Relaxed structures from a DFT study of an O vacancy near the interface of HfO2/SiO2 on Si(110)

They can include metastable forms and reference structures, such as a clean host or a free molecule. Learned potentials proposed many of the starting structures, and made any amorphous part.

A periodic cell (H8Hf68O259Si244, charge +1, net moment 1 μB), relaxed in HSE06:
579
Lattice="10.8885 11.549 0 -10.8885 11.549 0 -0.6497 0.8591 35.8661" pbc="T T T"
Si 2.397 5.856 0.191
Si 2.398 17.403 0.191
Si -2.872 6 0.29
Si 1.174 7.909 0.333
Si -4.181 7.975 0.273
Si 6.709 7.974 0.274
Si -8.344 9.86 0.261
Si 2.544 9.86 0.259
Si -2.989 10.037 0.347
Si 7.901 10.036 0.345
Si -2.871 17.549 0.294
Si 1.176 19.457 0.336
Si -4.125 15.511 0.366
Si 6.763 15.51 0.36
Si -4.39 11.928 0.536
Si 6.5 11.928 0.532
Si -2.783 13.597 0.533
Si 8.106 13.597 0.528
Si -8.302 13.684 0.479
Si 2.587 13.684 0.477
Si 1.109 3.941 0.552
Si -9.655 11.772 0.571
Si 1.233 11.772 0.571
Si 1.109 15.489 0.553
Si 3.925 5.962 2.093
Si 3.925 17.511 2.092
Si -5.586 7.906 2.192
Si 5.302 7.907 2.193
Si -7.002 9.797 2.233
Si 3.886 9.797 2.23
Si -1.554 5.979 2.28
Si -0.172 7.917 2.291
Si -1.563 9.853 2.275
Si -5.539 15.616 2.284
Si 5.349 15.616 2.279
Si -1.554 17.528 2.284
Si -0.171 19.466 2.294
Si -1.562 21.402 2.274
Si -1.452 2.097 2.428
Si -5.712 11.754 2.41
Si 5.177 11.753 2.406
Si -1.452 13.647 2.433
Si -6.959 13.726 2.388
Si 3.93 13.726 2.384
Si -0.125 0.17 2.458
Si -0.198 4.056 2.454
Si -0.126 11.719 2.459
Si -0.197 15.605 2.456
Si 2.586 5.987 4.118
Si 2.586 17.536 4.118
Si -2.887 5.995 4.21
Si -4.275 7.893 4.166
Si 1.185 7.891 4.212
Si 6.614 7.893 4.168
Si -8.326 9.793 4.203
Si -2.9 9.808 4.213
Si 2.563 9.793 4.201
Si 7.989 9.808 4.212
Si -4.253 11.734 4.248
Si 6.636 11.734 4.245
Si -4.233 15.621 4.235
Si 6.656 15.62 4.229
Si -2.886 17.545 4.215
Si 1.185 19.439 4.215
Si 1.204 4.089 4.31
Si -9.644 11.733 4.31
Si 1.244 11.733 4.31
Si -8.352 13.707 4.274
Si -2.911 13.668 4.265
Si 2.537 13.706 4.271
Si 7.978 13.668 4.261
Si 1.204 15.638 4.313
Si -1.535 5.987 6.136
Si 3.909 5.979 6.095
Si -5.615 7.89 6.098
Si -0.157 7.893 6.148
Si 5.273 7.891 6.1
Si -6.959 9.812 6.128
Si -1.535 9.81 6.143
Si 3.929 9.813 6.127
Si 5.272 11.748 6.146
Si -5.61 15.611 6.139
Si 5.278 15.611 6.132
Si -1.534 17.536 6.142
Si 3.909 17.527 6.095
Si -1.535 21.358 6.143
Si -1.528 2.128 6.176
Si -0.173 4.067 6.217
Si -5.616 11.747 6.151
Si -0.175 11.742 6.161
Si 10.714 11.741 6.16
Si -6.959 13.685 6.161
Si -1.527 13.678 6.181
Si 3.928 13.685 6.156
Si -0.172 15.616 6.221
Si -0.156 19.442 6.152
Si -2.909 5.983 8.035
Si -4.285 7.89 8.026
Si 6.604 7.889 8.029
Si -9.668 11.743 8.025
Si 1.218 11.746 8.028
Si -2.908 17.532 8.043
Si 1.202 4.051 8.134
Si 2.569 5.966 8.062
Si 1.221 7.905 8.055
Si -8.313 9.822 8.062
Si -2.922 9.809 8.06
Si 2.573 9.824 8.06
Si 7.968 9.809 8.059
Si -4.263 11.753 8.066
Si 6.625 11.752 8.062
Si -8.324 13.681 8.075
Si -2.896 13.68 8.106
Si 2.565 13.682 8.071
Si 7.991 13.679 8.099
Si -4.258 15.601 8.065
Si 1.202 15.6 8.139
Si 6.63 15.601 8.057
Si 2.571 17.514 8.063
Si 1.221 19.451 8.061
Si -1.482 5.998 9.893
Si -5.651 7.887 9.944
Si 5.237 7.888 9.948
Si -0.201 11.732 9.865
Si -1.483 17.544 9.905
Si -0.198 23.278 9.86
Si -1.494 2.121 10.004
Si 3.906 5.934 10.025
Si -0.149 7.919 9.956
Si -6.987 9.826 10.024
Si -1.545 9.82 9.968
Si 3.899 9.826 10.023
Si -5.631 11.753 9.976
Si 5.254 11.752 9.968
Si -7.003 13.686 10.025
Si -1.494 13.676 10.014
Si 3.884 13.687 10.017
Si -5.593 15.579 10.005
Si 5.297 15.578 9.996
Si 3.907 17.481 10.026
Si -0.147 19.465 9.966
Si -1.542 21.365 9.967
Si -0.173 4.071 10.056
Si -0.168 15.621 10.069
Si -9.775 11.729 11.744
Si 1.115 11.735 11.746
Si -2.815 6.001 11.776
Si -4.195 7.882 11.767
Si 6.695 7.879 11.772
Si -4.23 11.772 11.85
Si 6.65 11.764 11.842
Si 2.364 13.718 11.847
Si -4.047 15.575 11.807
Si 6.844 15.573 11.79
Si -2.81 17.55 11.796
Si 1.229 7.87 11.863
Si -2.865 9.827 11.928
Si 8.021 9.827 11.924
Si -8.533 13.718 11.853
Si 1.236 19.412 11.871
Si 2.525 5.94 11.973
Si -8.379 9.841 11.957
Si 2.508 9.843 11.956
Si -2.794 13.609 11.977
Si 8.085 13.6 11.958
Si 2.54 17.488 11.982
Si 1.014 4.068 12.11
Si 1.026 15.618 12.121
Si -5.537 15.659 13.531
Si 5.369 15.651 13.52
Si -5.744 11.975 13.608
Si 5.142 11.98 13.601
Si -7.062 13.88 13.602
Si 3.832 13.893 13.593
Si -5.51 8.006 13.666
Si 5.378 8.02 13.67
Si -6.806 9.913 13.73
Si 4.077 9.924 13.734
Si -0.139 11.713 13.692
Si -0.148 23.255 13.684
Si -1.626 5.995 13.776
Si 4.053 6.028 13.78
Si -0.094 7.78 13.764
Si -1.41 9.69 13.826
Si -1.614 17.542 13.796
Si 4.068 17.554 13.791
Si -0.088 19.331 13.775
Si -1.413 21.232 13.82
Si -1.691 1.886 14.078
Si -0.486 3.978 14.099
Si -1.673 13.449 14.099
Si -0.451 15.539 14.136
O -9.674 11.857 14.658
O 1.223 11.868 14.663
H -2.612 6.199 14.873
O -4.543 8.345 14.949
H -5.032 12.231 14.861
H 5.864 12.215 14.852
H -2.601 17.749 14.892
O 6.335 8.338 14.966
O 3.291 14.335 15.121
O 0.821 7.795 15.164
O -7.628 14.323 15.16
O -5.282 15.531 15.232
O 5.632 15.508 15.188
O 0.813 19.36 15.183
O 3.459 5.509 15.298
O -2.148 9.342 15.266
O 3.51 17.027 15.283
O -2.149 20.877 15.261
O -7.048 9.686 15.357
O 3.824 9.69 15.358
O -2.649 13.031 15.392
O 8.24 13.022 15.384
O 0.188 4.19 15.619
O 0.231 15.778 15.648
Si -6.828 15.612 15.785
Si 4.11 15.585 15.834
Si -3.623 9.235 15.922
Si 7.269 9.229 15.928
O -4.043 10.797 16.112
O 6.855 10.789 16.122
Si -9.639 11.532 16.225
Si 1.246 11.53 16.229
O 0.42 10.148 16.356
O 0.416 21.708 16.387
Si 0.901 8.617 16.541
Si -3.27 12.14 16.617
Si 7.624 12.139 16.619
Si 0.903 20.175 16.562
Si -7.457 9.898 16.881
Si 3.421 9.889 16.886
O -8.191 11.345 16.903
O 2.684 11.333 16.925
O -10.351 12.713 17.002
O 0.502 12.685 17.013
Si -0.21 4.474 17.143
O 2.389 8.663 17.178
Si -0.142 16.045 17.184
O 2.397 20.228 17.183
O -1.572 5.338 17.315
O -3.712 8.498 17.341
O 7.191 8.487 17.346
O 4.049 15.471 17.423
O -1.5 16.925 17.355
O -4.351 12.983 17.518
O 6.541 12.968 17.519
O -0.089 8.03 17.645
O -2.105 11.664 17.638
O 8.803 11.674 17.633
O -0.068 19.581 17.679
O 0.971 5.264 17.911
O -0.489 3.152 18.025
O -0.471 14.71 18.025
O 1.044 16.805 17.985
O -6.379 9.916 18.088
O 4.505 9.888 18.088
Si 0.492 1.941 18.385
Si 0.478 13.474 18.394
O -3.869 5.893 18.639
Si -2.282 5.747 18.684
Si -2.248 17.304 18.711
O -3.839 17.439 18.654
O -8.925 13.906 18.969
O 1.934 13.859 19.003
O -1.919 7.32 19.131
Si -4.359 13.36 19.101
Si 6.521 13.359 19.098
Hf -4.044 7.943 19.168
Si -0.421 7.996 19.201
O -1.906 18.878 19.168
Hf -4.021 19.504 19.178
Si -0.406 19.556 19.235
O -3.595 14.737 19.337
O 7.302 14.728 19.329
Hf 3.651 15.262 19.334
Si 1.208 5.525 19.508
Hf -1.761 11.133 19.485
Hf 9.131 11.142 19.483
Hf -7.273 15.225 19.464
O -0.059 1.02 19.629
O 2.806 5.509 19.643
Si -6.665 9.491 19.646
O -0.106 12.563 19.637
Si 1.245 17.093 19.586
O -6.119 7.917 19.665
O 4.789 7.906 19.686
Si 4.234 9.481 19.654
O -5.884 13.631 19.706
O 5.014 13.608 19.744
O 2.829 17.118 19.817
O 0.591 6.975 19.931
O -0.518 9.427 19.95
O -3.175 9.633 19.868
O 7.739 9.641 19.865
O -3.623 12.177 19.969
O 7.279 12.177 19.961
O 0.588 18.534 19.979
O -0.503 20.997 19.965
O -1.907 4.994 20.068
O -8.15 9.814 20.133
O 2.751 9.804 20.146
O -1.896 16.534 20.09
O 0.565 4.378 20.438
O 0.574 15.919 20.465
O 5.009 16.331 20.504
O -5.888 16.362 20.504
Hf -3.904 4.557 20.716
O -5.651 10.139 20.722
O 5.265 10.135 20.709
Hf -3.893 16.121 20.727
O -4.198 6.725 21.008
O -4.162 18.286 21.024
Hf -9.291 12.982 21.084
Hf 1.615 13.012 21.065
O -7.877 14.54 21.148
O 3.002 14.496 21.123
Hf 4.486 18.192 21.412
Hf 4.557 6.699 21.484
O -1.851 11.28 21.521
O 9.055 11.314 21.52
Hf -3.966 10.757 21.591
Hf 6.929 10.786 21.593
O 3.176 12.034 21.799
O -7.697 12.051 21.773
Hf -0.794 4.709 21.903
Hf -0.781 16.187 21.921
O 3.129 7.989 22.043
O -10.145 11.217 21.971
O 0.725 11.198 21.985
Hf -6.273 13.649 22.042
Hf 4.594 13.658 21.975
O 3.093 19.523 22.021
O -1.34 7.422 22.09
Hf -8.38 9.993 22.146
O -4.495 14.618 22.056
O 6.392 14.617 22.055
O -1.314 19.033 22.113
Hf -0.893 9.418 22.218
Hf 2.496 10.011 22.152
Hf -0.879 21.014 22.234
O -2.822 5.034 22.513
O -2.798 16.586 22.514
O -3.09 9.197 22.569
O -5.226 12.005 22.634
O 5.662 12.011 22.623
O -3.079 20.782 22.586
O -1.417 2.928 22.698
O -1.442 14.417 22.698
O 1.038 2.158 22.816
O 3.428 5.59 22.781
Hf -3.162 7.121 22.808
O 1.012 13.709 22.816
O 3.395 17.135 22.793
Hf -3.112 18.689 22.817
O 0.955 8.774 22.922
O 0.556 5.553 22.958
O 0.514 17.103 22.981
O 0.966 20.356 22.951
O -5.284 7.396 23.101
O 5.646 7.421 23.126
Hf -0.757 0.915 23.248
Hf -0.742 12.416 23.238
Hf 1.779 18.531 23.45
Hf 1.796 6.983 23.45
O 3.761 14.448 23.714
O -7.126 14.45 23.716
Hf 7.581 14.496 23.746
O -7.086 10.024 23.761
O 3.791 10.028 23.776
Hf -3.3 14.445 23.757
O -1.097 10.474 23.878
O -2.649 12.521 23.886
O 8.235 12.572 23.862
O -1.086 22.078 23.892
O -4.912 16.236 24.454
O 5.984 16.243 24.451
Hf -6.87 16.422 24.548
Hf 4.015 16.394 24.53
Hf -6.002 8.481 24.629
Hf 4.892 8.513 24.648
O -4.587 10.11 24.629
O 6.292 10.133 24.635
Hf -5.903 11.658 24.601
Hf 4.979 11.694 24.581
O -2.552 6.724 24.75
Hf 1.915 13.847 24.736
O 3.358 7.104 24.824
O -4.839 13.418 24.792
O 6.061 13.435 24.802
Hf -8.967 13.852 24.757
O -2.544 18.261 24.753
O 3.335 18.666 24.827
O -10.687 12.732 25.011
O 0.21 12.688 25.003
O 2.105 4.284 25.275
O 0.706 6.798 25.347
O -7.742 12.331 25.261
O 3.141 12.335 25.256
O 2.096 15.828 25.266
Hf -2.596 10.519 25.422
Hf 8.282 10.525 25.422
O 0.698 18.348 25.356
O -2.939 15.063 25.646
O -2.934 3.535 25.651
Hf -3.738 5.453 26.023
O -5.026 7.091 26.003
O -1.176 9.192 25.998
Hf -3.736 16.995 26.018
O -5.016 18.636 26.01
O -1.202 20.733 25.973
Hf -1.074 7.317 26.111
Hf -1.079 18.862 26.122
O -1.975 12.007 26.471
O 8.911 12.019 26.46
O -6.374 9.239 26.6
O 4.518 9.233 26.606
O -5.614 11.812 26.647
O 5.259 11.807 26.639
O 3.899 5.423 26.665
Hf -4.453 13.896 26.746
Hf 6.449 13.903 26.747
O 3.899 16.968 26.653
Hf 1.758 5.686 26.823
Hf 1.762 17.225 26.808
O -9.276 13.602 26.892
O 1.606 13.602 26.882
O -3.519 9.841 27.083
O 7.37 9.859 27.089
Hf -10.975 12.081 27.054
Hf -0.081 12.069 27.053
O -6.48 14.117 27.209
O 4.416 14.118 27.207
O -2.293 6.139 27.324
O -2.298 17.676 27.327
O -9.148 10.842 27.38
O 1.746 10.838 27.378
Hf -7.63 12.351 27.426
Hf 3.259 12.357 27.416
O -4.657 15.826 27.407
O 6.236 15.83 27.415
Hf -6.431 7.343 27.471
Hf 4.472 7.34 27.479
O 0.155 4.671 27.578
O 2.461 7.551 27.608
O 0.152 16.23 27.575
O 2.447 19.096 27.608
Hf -5.161 10.205 27.931
Hf 5.724 10.217 27.934
O -0.096 7.4 27.966
O -0.122 18.972 27.982
Hf 1.127 9.043 28.275
Hf 1.121 20.593 28.279
Hf -6.48 15.738 28.439
Hf 4.404 15.738 28.434
O -0.417 1.768 28.481
O 2.468 4.557 28.481
O -0.485 10.455 28.489
O -4.049 13.204 28.516
O 6.841 13.175 28.509
O -0.414 13.309 28.48
O 2.465 16.106 28.472
O -0.493 22.012 28.482
Hf 1.045 3.053 28.715
Hf 1.041 14.601 28.705
O -5.542 8.505 28.944
O 5.353 8.51 28.948
Hf -1.114 5.675 28.986
O -6.591 11.439 29.018
O 4.291 11.442 29.016
Hf -1.116 17.225 28.992
O -5.977 17.615 29.044
O 4.899 17.618 29.036
O -8.247 13.381 29.269
O 2.638 13.387 29.262
O -2.627 4.625 29.733
O -2.835 11.307 29.651
O 8.052 11.296 29.676
O -2.63 16.176 29.738
Si -1.372 10.652 29.843
Si -1.367 22.201 29.847
Si -3.566 12.717 29.965
Si 7.317 12.709 29.968
O 0.198 4.35 30.141
O 1.745 8.955 30.078
O 0.196 15.893 30.138
O 1.745 20.509 30.081
O -6.205 14.847 30.332
O 4.682 14.846 30.327
O -1.682 9.191 30.352
O -1.649 20.734 30.357
O -1.158 6.763 30.632
Hf -6.776 12.69 30.601
Hf 4.104 12.693 30.598
O -2.544 13.749 30.638
O 8.336 13.748 30.635
O -1.157 18.303 30.645
Hf -5.532 7.223 30.651
Hf 5.364 7.227 30.654
O -0.472 11.496 30.876
O -4.851 12.459 30.9
O 6.029 12.459 30.899
O -0.46 23.048 30.872
O -3.67 7.56 31.045
O -3.662 19.125 31.042
Si -2.715 3.748 31.077
Si -2.712 15.297 31.081
Si -2.11 7.915 31.214
Si -2.1 19.465 31.219
O -6.9 8.397 31.387
O 3.989 8.396 31.386
Si 2.397 8.487 31.502
Si 2.396 20.038 31.504
O 0.426 2.323 31.64
O 0.425 13.869 31.645
Si 0.053 3.905 31.712
Si 0.055 15.451 31.711
Si -5.691 15.598 31.731
Si 5.193 15.596 31.726
O -6.044 17.146 31.718
O 4.833 17.142 31.713
O 1.794 7.045 31.92
O -4.095 15.451 31.887
O 6.79 15.457 31.881
O 1.792 18.597 31.921
O -1.498 4.091 32.111
O -7.584 11.778 32.133
O 3.295 11.779 32.129
Si -11.105 12.455 32.135
Si -0.223 12.453 32.136
O -1.494 15.641 32.114
O 1.104 4.665 32.669
O 1.994 9.519 32.662
O 1.107 16.214 32.665
O 1.995 21.071 32.664
O -1.893 8.33 32.76
O -6.457 14.659 32.832
O 4.431 14.656 32.827
O -1.891 19.88 32.766
O -1.604 12.664 32.943
O 9.29 12.662 32.94
Si -8.602 11.032 33.145
Si 2.281 11.03 33.143
O -10.016 11.799 33.109
O 0.864 11.791 33.11
Si 1.288 6.201 33.19
Si 1.287 17.749 33.19
O -0.182 6.621 33.676
O -0.182 18.168 33.679
Si -1.309 7.679 34.094
Si -1.307 19.227 34.098
O 2.27 6.417 34.481
Si -1.925 12.699 34.517
Si 8.966 12.698 34.514
Si -6.529 14.614 34.462
Si 4.359 14.612 34.458
O 2.27 17.964 34.481
O -8.144 10.936 34.708
O 2.742 10.936 34.705
O -2.473 6.894 34.89
H -5.729 8.805 34.947
H 5.159 8.802 34.949
O -2.716 11.334 34.908
O 8.175 11.333 34.905
O -2.737 14.041 34.941
O 8.153 14.04 34.936
O -8.07 14.623 34.943
O 2.818 14.622 34.94
O -2.471 18.441 34.895
O -0.628 8.828 35.007
O -5.849 13.247 35.015
O 5.04 13.245 35.011
O -5.767 15.961 34.964
O 5.122 15.959 34.958
O -0.627 20.376 35.01
O -0.506 1.241 35.242
O -0.507 12.791 35.242
H -0.485 4.627 35.281
H -0.487 16.176 35.283
